Relaxed structures: Fm-3m Pd(111) on Fm-3m Rb2TeCl6(111)

7 cells of Pd(111) on 1 of Rb2TeCl6(111), with [12-3] along [10-1]; the film is strained by −1.6% and −1.6% in the plane and +1.8% along its normal. The learned potential PET-MAD placed the film on the substrate, for up to three pairs of terminations. DFT then relaxed up to 6 Å on each side of the interface, with the rest of the substrate held and the rest of the film rigid, and the same atoms of each slab alone.

The interface (Cl24Pd42Rb8Te4), relaxed in r2SCAN+rVV10:
78
Lattice="7.1728 0 0 -3.5864 6.2118 0 0 0 48" pbc="T T F"
Cl 1.83 1.064 6.703
Cl 5.35 1.055 6.708
Cl 3.591 4.108 6.693
Rb 0.004 4.142 6.973
Te 0.007 0.001 8.111
Cl 0.004 2.054 9.643
Cl -1.8 5.184 9.644
Cl 1.812 5.183 9.642
Rb 3.587 2.071 9.687
Rb 0 0 12.587
Cl -1.79 3.108 12.584
Cl 1.79 3.108 12.584
Cl 0 6.208 12.584
Te 3.586 2.071 14.051
Cl 1.79 1.033 15.518
Cl 5.383 1.033 15.518
Rb 0 4.141 15.515
Cl 3.586 4.145 15.518
Cl 0 2.067 18.441
Rb 3.586 2.071 18.444
Cl -1.796 5.178 18.441
Cl 1.796 5.178 18.441
Te 0 4.141 19.908
Rb 0 0 21.372
Cl 3.586 0.004 21.374
Cl 1.796 3.104 21.374
Cl 5.376 3.104 21.374
Cl 1.813 0.967 24.278
Cl 5.437 1.146 24.28
Rb -0.012 4.171 24.277
Cl 3.472 4.203 24.279
Te -0.015 0.045 25.838
Rb 3.572 2.115 26.884
Cl 0.159 2.161 27.373
Cl -1.853 5.052 27.371
Cl 1.657 5.358 27.381
Pd 0.46 2.758 29.821
Pd -1.592 4.562 29.825
Pd 0.995 5.437 29.824
Pd -0.047 0.115 29.985
Pd 2.52 1.001 29.973
Pd 5.073 1.891 29.974
Pd 3.026 3.657 29.969
Pd -0.051 4.262 32.118
Pd 4.058 0.708 32.219
Pd -0.551 1.61 32.236
Pd 1.99 2.483 32.218
Pd 4.561 3.388 32.22
Pd 2.497 5.156 32.234
Pd -2.099 6.024 32.236
Pd 5.585 0.431 34.502
Pd 0.978 1.31 34.503
Pd 3.534 2.2 34.501
Pd -1.073 3.097 34.477
Pd 1.475 3.974 34.475
Pd 4.041 4.86 34.502
Pd -0.559 5.742 34.476
Pd -0.048 0.134 36.771
Pd 2.514 1.022 36.771
Pd 5.075 1.909 36.771
Pd 0.465 2.796 36.771
Pd 3.026 3.684 36.771
Pd -1.585 4.571 36.771
Pd 0.977 5.459 36.771
Pd 4.052 0.722 39.037
Pd -0.559 1.609 39.037
Pd 2.002 2.497 39.037
Pd 4.564 3.384 39.037
Pd -0.047 4.272 39.037
Pd 2.515 5.159 39.037
Pd -2.096 6.046 39.037
Pd 5.59 0.429 41.332
Pd 0.978 1.316 41.332
Pd 3.54 2.204 41.332
Pd -1.071 3.091 41.332
Pd 1.491 3.978 41.332
Pd 4.053 4.866 41.332
Pd -0.559 5.753 41.332

The strained slab of Fm-3m Pd(111) alone (Pd42), relaxed in r2SCAN+rVV10:
42
Lattice="7.1728 0 0 -3.5864 6.2118 0 0 0 25.6" pbc="T T F"
Pd -0.056 0.124 7.087
Pd 2.506 1.011 7.086
Pd 5.067 1.899 7.086
Pd 0.456 2.786 7.085
Pd 3.018 3.673 7.086
Pd -1.594 4.561 7.085
Pd 0.969 5.448 7.085
Pd 4.038 0.719 9.379
Pd -0.572 1.607 9.379
Pd 1.989 2.493 9.379
Pd 4.55 3.381 9.379
Pd -0.061 4.269 9.378
Pd 2.501 5.156 9.38
Pd -2.11 6.043 9.38
Pd 5.576 0.427 11.655
Pd 0.965 1.314 11.655
Pd 3.526 2.202 11.655
Pd -1.085 3.09 11.654
Pd 1.477 3.977 11.654
Pd 4.038 4.864 11.654
Pd -0.572 5.752 11.654
Pd -0.056 0.133 13.931
Pd 2.506 1.02 13.931
Pd 5.067 1.908 13.931
Pd 0.457 2.795 13.931
Pd 3.018 3.683 13.931
Pd -1.593 4.57 13.931
Pd 0.969 5.457 13.931
Pd 4.044 0.721 16.197
Pd -0.567 1.608 16.197
Pd 1.994 2.496 16.197
Pd 4.556 3.383 16.197
Pd -0.055 4.271 16.197
Pd 2.507 5.158 16.197
Pd -2.104 6.045 16.197
Pd 5.582 0.428 18.491
Pd 0.97 1.315 18.491
Pd 3.532 2.202 18.491
Pd -1.079 3.09 18.491
Pd 1.483 3.977 18.491
Pd 4.045 4.865 18.491
Pd -0.567 5.752 18.491
